Relaxed surfaces of SmMgPt (P-62m)

Miller indices refer to the conventional cell with roughly a = 7.4 Å, c = 4.1 Å. A slab's termination, or an adsorbate's site, needn't be the most stable one. Unless it was free, the lattice is the bulk crystal's, which may come from another functional.

A (11-20) slab with H added as an adsorbate (HMg12Pt12Sm12), relaxed in RPBE with the first 18 atoms held:
37
Lattice="8.3261 0 0 0 13.1137 0 0 0 22.0073" pbc="T T F"
Mg 2.082 1.611 6.475
Mg 6.245 1.611 6.475
Mg 2.082 11.502 6.475
Mg 6.245 11.502 6.475
Pt 0 0 7.441
Pt 4.163 0 7.441
Pt 2.082 4.328 7.623
Pt 6.245 4.328 7.623
Pt 2.082 8.786 7.623
Pt 6.245 8.786 7.623
Sm 0 6.557 8.08
Sm 4.163 6.557 8.08
Sm 0 2.69 8.953
Sm 4.163 2.69 8.953
Sm 0 10.424 8.953
Sm 4.163 10.424 8.953
Mg 2.082 0 9.242
Mg 6.245 0 9.242
Mg 2.081 4.975 10.242
Mg 6.245 4.95 10.296
Mg 2.081 8.158 10.267
Mg 6.245 8.158 10.262
Pt 2.082 2.175 11.141
Pt 6.245 2.185 11.212
Pt 0.007 6.577 11.205
Pt 4.156 6.577 11.205
Pt 2.082 10.919 11.186
Pt 6.245 10.927 11.189
Sm 4.166 0.011 11.834
Sm 8.323 0.011 11.834
Sm 0.1 3.765 12.611
Sm 4.063 3.766 12.611
Sm 0.009 9.354 12.555
Sm 4.154 9.354 12.555
Mg 2.081 6.508 13.022
Mg 6.244 6.525 12.964
H 2.081 4.596 13.718

A (11-20) slab with H added as an adsorbate (HMg12Pt12Sm12), relaxed in RPBE with the first 18 atoms held:
37
Lattice="8.3261 0 0 0 13.1137 0 0 0 22.0073" pbc="T T F"
Mg 2.082 1.611 6.475
Mg 6.245 1.611 6.475
Mg 2.082 11.502 6.475
Mg 6.245 11.502 6.475
Pt 0 0 7.441
Pt 4.163 0 7.441
Pt 2.082 4.328 7.623
Pt 6.245 4.328 7.623
Pt 2.082 8.786 7.623
Pt 6.245 8.786 7.623
Sm 0 6.557 8.08
Sm 4.163 6.557 8.08
Sm 0 2.69 8.953
Sm 4.163 2.69 8.953
Sm 0 10.424 8.953
Sm 4.163 10.424 8.953
Mg 2.082 0 9.242
Mg 6.245 0 9.242
Mg 2.103 4.951 10.259
Mg 6.223 4.951 10.259
Mg 2.055 8.163 10.283
Mg 6.271 8.163 10.283
Pt 2.121 10.919 11.125
Pt 6.205 10.919 11.125
Pt 2.087 2.188 11.214
Pt 6.239 2.188 11.214
Pt 0 6.483 11.163
Pt 4.163 6.57 11.215
Sm 4.163 0.011 11.819
Sm 0 13.056 11.988
Sm 4.163 9.358 12.546
Sm 0 3.737 12.556
Sm 4.163 3.776 12.557
Sm 0 9.641 12.685
Mg 2.029 6.614 12.968
Mg 6.297 6.614 12.968
H 0 11.632 13.753

A (11-20) slab with H added as an adsorbate (HMg12Pt12Sm12), relaxed in RPBE with the first 18 atoms held:
37
Lattice="8.3261 0 0 0 13.1137 0 0 0 22.0073" pbc="T T F"
Mg 2.082 1.611 6.475
Mg 6.245 1.611 6.475
Mg 2.082 11.502 6.475
Mg 6.245 11.502 6.475
Pt 0 0 7.441
Pt 4.163 0 7.441
Pt 2.082 4.328 7.623
Pt 6.245 4.328 7.623
Pt 2.082 8.786 7.623
Pt 6.245 8.786 7.623
Sm 0 6.557 8.08
Sm 4.163 6.557 8.08
Sm 0 2.69 8.953
Sm 4.163 2.69 8.953
Sm 0 10.424 8.953
Sm 4.163 10.424 8.953
Mg 2.082 0 9.242
Mg 6.245 0 9.242
Mg 2.082 4.928 10.271
Mg 6.245 4.955 10.251
Mg 2.082 8.144 10.26
Mg 6.245 8.152 10.262
Pt 6.245 2.197 11.193
Pt -0.001 6.538 11.206
Pt 4.164 6.538 11.206
Pt 2.082 10.91 11.185
Pt 6.245 10.901 11.199
Pt 2.082 2.19 11.3
Sm 4.185 13.1 11.84
Sm 8.304 13.1 11.84
Sm 4.192 3.754 12.575
Sm 8.297 3.754 12.575
Sm 0.007 9.373 12.559
Sm 4.156 9.373 12.559
H 2.082 1.353 12.83
Mg 2.082 6.549 12.98
Mg 6.245 6.561 12.972

A (11-20) slab with NH2 added as an adsorbate (H2Mg12NPt12Sm12), relaxed in RPBE with the first 18 atoms held:
39
Lattice="8.3261 0 0 0 13.1137 0 0 0 22.0073" pbc="T T F"
Mg 2.082 1.611 6.475
Mg 6.245 1.611 6.475
Mg 2.082 11.502 6.475
Mg 6.245 11.502 6.475
Pt 0 0 7.441
Pt 4.163 0 7.441
Pt 2.082 4.328 7.623
Pt 6.245 4.328 7.623
Pt 2.082 8.786 7.623
Pt 6.245 8.786 7.623
Sm 0 6.557 8.08
Sm 4.163 6.557 8.08
Sm 0 2.69 8.953
Sm 4.163 2.69 8.953
Sm 0 10.424 8.953
Sm 4.163 10.424 8.953
Mg 2.082 0 9.242
Mg 6.245 0 9.242
Mg 2.111 4.956 10.283
Mg 6.215 4.956 10.283
Mg 2.061 8.164 10.259
Mg 6.266 8.164 10.259
Pt 2.05 2.202 11.118
Pt 6.276 2.202 11.118
Pt 0 6.548 11.214
Pt 4.163 6.634 11.176
Pt 2.077 10.923 11.209
Pt 6.249 10.923 11.209
Sm 0 13.105 11.799
Sm 4.163 0.034 12.011
Sm 0 3.759 12.536
Sm 0 9.346 12.557
Sm 4.163 9.371 12.555
Sm 4.163 3.51 12.723
Mg 2.125 6.505 12.975
Mg 6.201 6.505 12.975
N 4.163 1.428 14.028
H 3.343 1.291 14.632
H 4.983 1.291 14.632

A (11-20) slab with NH2 added as an adsorbate (H2Mg12NPt12Sm12), relaxed in RPBE with the first 18 atoms held:
39
Lattice="8.3261 0 0 0 13.1137 0 0 0 22.0073" pbc="T T F"
Mg 2.082 1.611 6.475
Mg 6.245 1.611 6.475
Mg 2.082 11.502 6.475
Mg 6.245 11.502 6.475
Pt 0 0 7.441
Pt 4.163 0 7.441
Pt 2.082 4.328 7.623
Pt 6.245 4.328 7.623
Pt 2.082 8.786 7.623
Pt 6.245 8.786 7.623
Sm 0 6.557 8.08
Sm 4.163 6.557 8.08
Sm 0 2.69 8.953
Sm 4.163 2.69 8.953
Sm 0 10.424 8.953
Sm 4.163 10.424 8.953
Mg 2.082 0 9.242
Mg 6.245 0 9.242
Mg 2.085 4.964 10.267
Mg 6.234 4.973 10.276
Mg 2.078 8.152 10.275
Mg 6.262 8.156 10.261
Pt 2.083 2.197 11.187
Pt 6.246 2.174 11.18
Pt 0.029 6.558 11.236
Pt 4.157 6.599 11.199
Pt 2.079 10.922 11.181
Pt 6.254 10.925 11.192
Sm 4.157 0.006 11.835
Sm 8.325 0.01 11.83
Sm 8.281 3.72 12.539
Sm 4.165 9.368 12.544
Sm 0.02 9.353 12.563
Sm 4.105 3.784 12.662
Mg 6.259 6.567 12.962
Mg 2.095 6.477 13.088
N 2.695 4.839 14.391
H 2.068 4.258 14.958
H 3.245 5.354 15.094

A (11-20) slab with NH2 added as an adsorbate (H2Mg12NPt12Sm12), relaxed in RPBE with the first 18 atoms held:
39
Lattice="8.3261 0 0 0 13.1137 0 0 0 22.0073" pbc="T T F"
Mg 2.082 1.611 6.475
Mg 6.245 1.611 6.475
Mg 2.082 11.502 6.475
Mg 6.245 11.502 6.475
Pt 0 0 7.441
Pt 4.163 0 7.441
Pt 2.082 4.328 7.623
Pt 6.245 4.328 7.623
Pt 2.082 8.786 7.623
Pt 6.245 8.786 7.623
Sm 0 6.557 8.08
Sm 4.163 6.557 8.08
Sm 0 2.69 8.953
Sm 4.163 2.69 8.953
Sm 0 10.424 8.953
Sm 4.163 10.424 8.953
Mg 2.082 0 9.242
Mg 6.245 0 9.242
Mg 2.07 4.956 10.268
Mg 6.256 4.956 10.268
Mg 2.07 8.157 10.268
Mg 6.256 8.157 10.268
Pt 2.098 2.212 11.165
Pt 6.228 2.212 11.165
Pt 0 6.557 11.226
Pt 4.163 6.557 11.199
Pt 2.098 10.902 11.165
Pt 6.228 10.902 11.165
Sm 4.163 0 11.798
Sm 0 0 12.037
Sm 4.163 3.764 12.54
Sm 4.163 9.35 12.54
Sm 0 3.683 12.598
Sm 0 9.431 12.598
Mg 2.072 6.557 12.983
Mg 6.254 6.557 12.983
N 0 0 14.299
H 0.82 0.001 14.91
H 7.506 -0.001 14.91

A (11-21) slab with H added as an adsorbate (HMg9Pt9Sm9), relaxed in RPBE with the first 15 atoms held:
28
Lattice="8.6402 0 0 -1.3114 8.5401 0 0 0 22.5001" pbc="T T F"
Pt 6.394 3.938 6.748
Pt 2.922 6.917 6.748
Sm 5.902 0.941 6.854
Sm 0.035 5.977 6.854
Mg 2.557 0.553 7.103
Mg 0.159 2.611 7.103
Sm 3.387 3.946 7.474
Mg 5.508 6.418 7.862
Pt 7.324 8.534 7.894
Pt 4.32 1.678 9.281
Pt 1.003 4.525 9.281
Sm 6.684 3.658 9.532
Sm 2.601 7.162 9.532
Mg 6.831 0.34 9.962
Mg -0.701 6.803 9.962
Sm 1.336 1.548 10.15
Mg 3.547 4.103 10.669
Pt 5.336 6.243 10.78
Pt 7.668 2.18 12.047
Pt 0.934 7.874 12.054
Sm 0.68 4.833 12.206
Sm 4.673 1.258 12.287
Mg 5.91 4.378 12.809
Mg 3.474 6.534 12.897
Sm 6.607 7.902 12.864
Pt 3.242 3.749 13.232
Mg 1.488 1.736 13.474
H 4.399 8.152 13.674

A (11-21) slab with H added as an adsorbate (HMg9Pt9Sm9), relaxed in RPBE with the first 14 atoms held:
28
Lattice="8.6402 0 0 -1.3114 8.5401 0 0 0 22.5001" pbc="T T F"
Mg 1.467 1.709 6.475
Pt 3.2 3.729 6.726
Mg 5.878 4.395 7.151
Mg 3.452 6.477 7.151
Sm 6.714 7.823 7.201
Sm 4.627 1.342 7.789
Sm 0.624 4.777 7.789
Pt 7.628 2.125 7.912
Pt 0.942 7.862 7.912
Mg 3.513 4.094 9.281
Pt 5.323 6.203 9.319
Sm 1.361 1.586 9.822
Mg 6.831 0.34 10.038
Mg -0.701 6.803 10.038
Sm 6.699 3.636 10.452
Sm 2.577 7.173 10.452
Pt 4.342 1.698 10.761
Pt 1.02 4.549 10.761
Pt 0.001 0.001 12.087
Mg 5.485 6.392 12.133
Sm 3.351 3.905 12.609
Mg 2.567 0.63 12.954
Mg 0.233 2.632 12.954
Sm 5.965 0.929 13.131
Sm 0.013 6.037 13.131
Pt 6.426 3.931 13.233
Pt 2.91 6.948 13.233
H 2.103 2.451 13.86

A (11-21) slab with H added as an adsorbate (HMg9Pt9Sm9), relaxed in RPBE with the first 14 atoms held:
28
Lattice="8.6402 0 0 -1.3114 8.5401 0 0 0 22.5001" pbc="T T F"
Mg 1.467 1.709 6.475
Pt 3.2 3.729 6.726
Mg 5.878 4.395 7.151
Mg 3.452 6.477 7.151
Sm 6.714 7.823 7.201
Sm 4.627 1.342 7.789
Sm 0.624 4.777 7.789
Pt 7.628 2.125 7.912
Pt 0.942 7.862 7.912
Mg 3.513 4.094 9.281
Pt 5.323 6.203 9.319
Sm 1.361 1.586 9.822
Mg 6.831 0.34 10.038
Mg -0.701 6.803 10.038
Sm 6.667 3.662 10.401
Sm 2.577 7.156 10.432
Pt 4.35 1.685 10.676
Pt 1.018 4.544 10.743
Pt 0.05 0.005 12.108
Mg 5.509 6.444 12.133
Sm 3.43 3.835 12.606
Mg 0.104 2.615 12.839
Mg 2.584 0.585 12.971
Sm 0.063 6.004 13.144
Sm 5.754 0.991 13.155
Pt 6.429 4.003 13.196
Pt 2.932 6.878 13.208
H 3.695 1.947 13.992

A (11-21) slab with H added as an adsorbate (HMg9Pt9Sm9), relaxed in RPBE with the first 14 atoms held:
28
Lattice="8.6402 0 0 -1.3114 8.5401 0 0 0 22.5001" pbc="T T F"
Mg 1.467 1.709 6.475
Pt 3.2 3.729 6.726
Mg 5.878 4.395 7.151
Mg 3.452 6.477 7.151
Sm 6.714 7.823 7.201
Sm 4.627 1.342 7.789
Sm 0.624 4.777 7.789
Pt 7.628 2.125 7.912
Pt 0.942 7.862 7.912
Mg 3.513 4.094 9.281
Pt 5.323 6.203 9.319
Sm 1.361 1.586 9.822
Mg 6.831 0.34 10.038
Mg -0.701 6.803 10.038
Sm 6.661 3.636 10.417
Sm 2.583 7.135 10.417
Pt 4.335 1.671 10.741
Pt 0.994 4.537 10.741
Mg 5.447 6.348 12.127
Pt 7.26 8.46 12.179
Sm 3.346 3.899 12.528
Mg 2.517 0.504 12.843
Mg 0.116 2.565 12.842
Sm 5.865 0.861 13.162
Pt 6.341 3.859 13.203
Sm -0.039 5.928 13.162
Pt 2.853 6.853 13.203
H 6.637 7.734 13.622

A (11-21) slab with NH2 added as an adsorbate (H2Mg9NPt9Sm9), relaxed in RPBE with the first 15 atoms held:
30
Lattice="8.6402 0 0 -1.3114 8.5401 0 0 0 22.5001" pbc="T T F"
Pt 6.394 3.938 6.748
Pt 2.922 6.917 6.748
Sm 5.902 0.941 6.854
Sm 0.035 5.977 6.854
Mg 2.557 0.553 7.103
Mg 0.159 2.611 7.103
Sm 3.387 3.946 7.474
Mg 5.508 6.418 7.862
Pt 7.324 8.534 7.894
Pt 4.32 1.678 9.281
Pt 1.003 4.525 9.281
Sm 6.684 3.658 9.532
Sm 2.601 7.162 9.532
Mg 6.831 0.34 9.962
Mg -0.701 6.803 9.962
Sm 1.324 1.554 10.152
Mg 3.533 4.138 10.655
Pt 5.337 6.234 10.789
Sm 4.603 1.34 12.15
Pt 7.639 2.151 12.068
Pt 0.985 7.867 12.072
Sm 0.683 4.826 12.2
Mg 5.92 4.328 12.771
Sm 6.644 7.865 12.91
Mg 3.509 6.517 13.019
Pt 3.231 3.714 13.213
Mg 1.48 1.722 13.481
N 4.834 7.431 14.481
H 4.492 8.231 15.025
H 4.954 6.692 15.185

A (11-21) slab with NH2 added as an adsorbate (H2Mg9NPt9Sm9), relaxed in RPBE with the first 15 atoms held:
30
Lattice="8.6402 0 0 -1.3114 8.5401 0 0 0 22.5001" pbc="T T F"
Pt 6.394 3.938 6.748
Pt 2.922 6.917 6.748
Sm 5.902 0.941 6.854
Sm 0.035 5.977 6.854
Mg 2.557 0.553 7.103
Mg 0.159 2.611 7.103
Sm 3.387 3.946 7.474
Mg 5.508 6.418 7.862
Pt 7.324 8.534 7.894
Pt 4.32 1.678 9.281
Pt 1.003 4.525 9.281
Sm 6.684 3.658 9.532
Sm 2.601 7.162 9.532
Mg 6.831 0.34 9.962
Mg -0.701 6.803 9.962
Sm 1.337 1.551 10.143
Mg 3.528 4.131 10.666
Pt 5.364 6.223 10.793
Pt 7.652 2.148 12.041
Pt 0.985 7.901 12.049
Sm 4.681 1.419 12.206
Sm 0.562 4.777 12.255
Mg 3.409 6.516 12.794
Mg 5.974 4.445 12.89
Sm 6.784 7.769 12.894
Pt 3.225 3.788 13.229
Mg 1.515 1.738 13.46
N 7.255 5.737 14.225
H -0.459 5.92 14.638
H 6.73 5.395 15.043

A (11-21) slab with NH2 added as an adsorbate (H2Mg9NPt9Sm9), relaxed in RPBE with the first 14 atoms held:
30
Lattice="8.6402 0 0 -1.3114 8.5401 0 0 0 22.5001" pbc="T T F"
Mg 1.467 1.709 6.475
Pt 3.2 3.729 6.726
Mg 5.878 4.395 7.151
Mg 3.452 6.477 7.151
Sm 6.714 7.823 7.201
Sm 4.627 1.342 7.789
Sm 0.624 4.777 7.789
Pt 7.628 2.125 7.912
Pt 0.942 7.862 7.912
Mg 3.513 4.094 9.281
Pt 5.323 6.203 9.319
Sm 1.361 1.586 9.822
Mg 6.831 0.34 10.038
Mg -0.701 6.803 10.038
Sm 6.688 3.635 10.44
Sm 2.578 7.162 10.44
Pt 4.339 1.688 10.766
Pt 1.01 4.545 10.766
Pt 0.021 0.024 12.094
Mg 5.476 6.381 12.119
Sm 3.312 3.859 12.61
Mg 2.623 0.598 12.917
Mg 0.193 2.683 12.916
Sm 5.985 0.922 13.125
Sm 0.003 6.055 13.125
Pt 6.385 3.939 13.224
Pt 2.924 6.909 13.224
N 2.082 2.425 14.243
H 1.506 1.755 14.774
H 2.532 2.947 15.013
